Relaxed structures: R-3m RbLuS2(10-14) on P4mm BaTiO3(210)

1 cell of RbLuS2(10-14) on 1 of BaTiO3(210), with [1-210] along [001]; the film is strained by +2.3% and +0.3% in the plane and −0.2% along its normal. The learned potential PET-MAD placed the film on the substrate, for up to three pairs of terminations. DFT then relaxed up to 6 Å on each side of the interface, with the rest of the substrate held and the rest of the film rigid, and the same atoms of each slab alone.

The interface (11 Ba, 7 Lu, 33 O, 7 Rb, 14 S and 11 Ti atoms), relaxed in r2SCAN+rVV10:
83
Lattice="4.0379 0 0 0 8.891 0 0 0 51.84" pbc="T T F"
O 1.963 1.147 6.578
Ba 4.011 5.435 6.71
O 3.969 2.899 7.366
O 1.975 7.042 7.432
Ti 2.055 2.573 7.555
Ba 0.012 0.02 8.009
O 1.955 4.552 8.165
Ti 2.047 6.312 9.141
O 1.974 1.81 9.216
O 3.962 6.265 9.173
Ba 0.009 3.605 10.112
O 1.954 8.04 10.059
O 3.939 0.886 10.939
Ti 2.115 0.859 10.977
O 1.971 5.321 10.979
O 1.974 2.667 11.848
Ba 0.013 7.113 11.848
O 1.974 0 12.737
Ti 2.087 4.446 12.737
O 3.953 4.446 12.737
Ba 0.013 1.778 13.626
O 1.974 6.224 13.626
O 1.974 3.556 14.516
Ti 2.087 8.002 14.516
O 3.953 8.002 14.516
O 1.974 0.889 15.405
Ba 0.013 5.335 15.405
Ti 2.087 2.667 16.294
O 3.953 2.667 16.294
O 1.974 7.113 16.294
Ba 0.013 0 17.183
O 1.974 4.446 17.183
O 1.974 1.778 18.072
Ti 2.087 6.224 18.072
O 3.953 6.224 18.072
Ba 0.013 3.556 18.961
O 1.974 8.002 18.961
Ti 2.087 0.889 19.85
O 3.953 0.889 19.85
O 1.974 5.335 19.85
O 1.965 2.713 20.78
Ba 0.011 7.167 20.767
O 1.964 0.066 21.55
Ti 2.094 4.502 21.567
O 3.941 4.429 21.698
Ba 4.032 1.715 22.488
O 1.959 6.174 22.492
O 3.956 7.988 23.346
Ti 2.078 7.927 23.521
O 1.985 3.544 23.655
O 1.981 0.917 24.295
Ba 4.034 5.364 24.378
O 1.979 7.089 25.037
Ti 1.999 2.468 25.114
O 4.005 2.651 25.462
Rb 4.008 7.846 26.849
S 1.992 4.683 27.017
Lu 4.011 3.07 27.604
S 1.991 1.299 27.675
S 4.011 3.142 30.226
Rb 1.993 5.84 30.195
Lu 1.993 1.308 30.386
S 4.012 8.412 30.549
S 1.994 1.389 33.025
Rb 4.014 3.991 33.27
Lu 4.012 8.438 33.267
S 1.992 6.596 33.513
S 4.013 8.515 35.951
Rb 1.995 2.227 36.197
Lu 1.993 6.673 36.194
S 4.011 4.832 36.44
S 1.994 6.75 38.878
Rb 4.014 0.462 39.123
Lu 4.012 4.908 39.12
S 1.992 3.067 39.367
S 4.014 4.98 41.844
Lu 1.992 3.184 42.063
Rb 1.996 7.552 42.076
S 4.011 1.321 42.172
Lu 4.009 1.23 44.729
S 1.996 3.101 44.751
Rb 4.016 5.73 45.231
S 1.991 8.457 45.191

The strained slab of R-3m RbLuS2(10-14) alone (7 Lu, 7 Rb and 14 S atoms), relaxed in r2SCAN+rVV10:
28
Lattice="4.0379 0 0 0 8.891 0 0 0 32" pbc="T T F"
S 1.996 4.903 7.016
Rb 4.019 7.645 6.952
S 1.996 1.392 7.446
Lu 4.014 3.241 7.47
S 4.013 3.16 10.019
Lu 1.995 1.312 10.138
Rb 1.994 5.831 10.135
S 4.013 8.421 10.353
S 1.994 1.43 12.826
Rb 4.013 4.032 13.072
Lu 4.011 8.478 13.069
S 1.991 6.637 13.315
S 4.013 8.556 15.753
Rb 1.994 2.267 15.998
Lu 1.992 6.714 15.996
S 4.01 4.872 16.242
S 1.994 6.791 18.68
Rb 4.013 0.503 18.925
Lu 4.011 4.949 18.922
S 1.991 3.108 19.169
S 4.013 5.021 21.646
Lu 1.992 3.225 21.865
Rb 1.995 7.592 21.878
S 4.01 1.362 21.974
Lu 4.009 1.27 24.531
S 1.995 3.141 24.553
Rb 4.016 5.771 25.032
S 1.991 8.497 24.992

The interface (11 Ba, 7 Lu, 33 O, 7 Rb, 14 S and 11 Ti atoms), relaxed in r2SCAN+rVV10:
83
Lattice="4.0379 0 0 0 8.891 0 0 0 53.76" pbc="T T F"
O 3.878 2.6 7.277
Ti 2.057 2.871 7.709
O 1.995 7.292 7.721
Ba 4.03 8.812 8.358
O 1.975 4.438 8.456
O 1.952 1.781 9.111
Ti 2.083 6.333 9.165
O 3.945 6.262 9.391
Ba 0.004 3.646 10.298
O 1.95 8.058 10.268
O 3.93 0.906 11.061
Ti 2.094 0.82 11.199
O 1.968 5.273 11.212
O 1.96 2.625 11.984
Ba 0.011 7.054 11.98
O 1.974 0 12.912
Ti 2.087 4.446 12.912
O 3.953 4.446 12.912
Ba 0.013 1.778 13.801
O 1.974 6.224 13.801
O 1.974 3.556 14.69
Ti 2.087 8.002 14.69
O 3.953 8.002 14.69
O 1.974 0.889 15.579
Ba 0.013 5.335 15.579
Ti 2.087 2.667 16.468
O 3.953 2.667 16.468
O 1.974 7.113 16.468
Ba 0.013 0 17.358
O 1.974 4.446 17.358
O 1.974 1.778 18.247
Ti 2.087 6.224 18.247
O 3.953 6.224 18.247
Ba 0.013 3.556 19.136
O 1.974 8.002 19.136
Ti 2.087 0.889 20.025
O 3.953 0.889 20.025
O 1.974 5.335 20.025
O 1.972 2.69 20.925
Ba 0.012 7.128 20.933
O 1.972 0.043 21.782
Ti 2.122 4.477 21.777
O 3.933 4.452 21.813
Ba 0.014 1.733 22.627
O 1.956 6.214 22.695
O 1.959 3.598 23.598
Ti 2.055 7.861 23.615
O 3.956 7.987 23.587
O 1.94 0.827 24.637
Ba 0.01 5.316 25.014
Ti 2.091 2.667 25.14
O 3.945 2.507 25.242
O 1.975 7.184 25.316
Ba 4.005 8.828 26.104
O 1.932 3.947 26.442
S 3.975 5.948 28.336
Lu 1.95 4.118 28.512
S 3.971 2.172 28.811
Rb 1.962 8.434 28.994
S 1.954 4.093 31.306
Lu 3.973 2.326 31.553
Rb 3.975 6.671 31.618
S 1.954 0.49 31.863
S 3.975 2.393 34.267
Lu 1.955 0.551 34.51
Rb 1.956 4.996 34.512
S 3.973 7.601 34.756
S 1.956 0.629 37.194
Rb 3.975 3.231 37.439
Lu 3.974 7.677 37.436
S 1.954 5.836 37.683
S 3.975 7.755 40.121
Rb 1.956 1.467 40.366
Lu 1.955 5.913 40.363
S 3.973 4.072 40.61
S 1.956 5.985 43.087
Lu 3.973 4.189 43.306
Rb 3.976 8.556 43.319
S 1.954 2.326 43.414
Lu 1.952 2.234 45.972
S 3.977 4.105 45.994
S 3.972 0.57 46.433
Rb 1.959 6.734 46.473
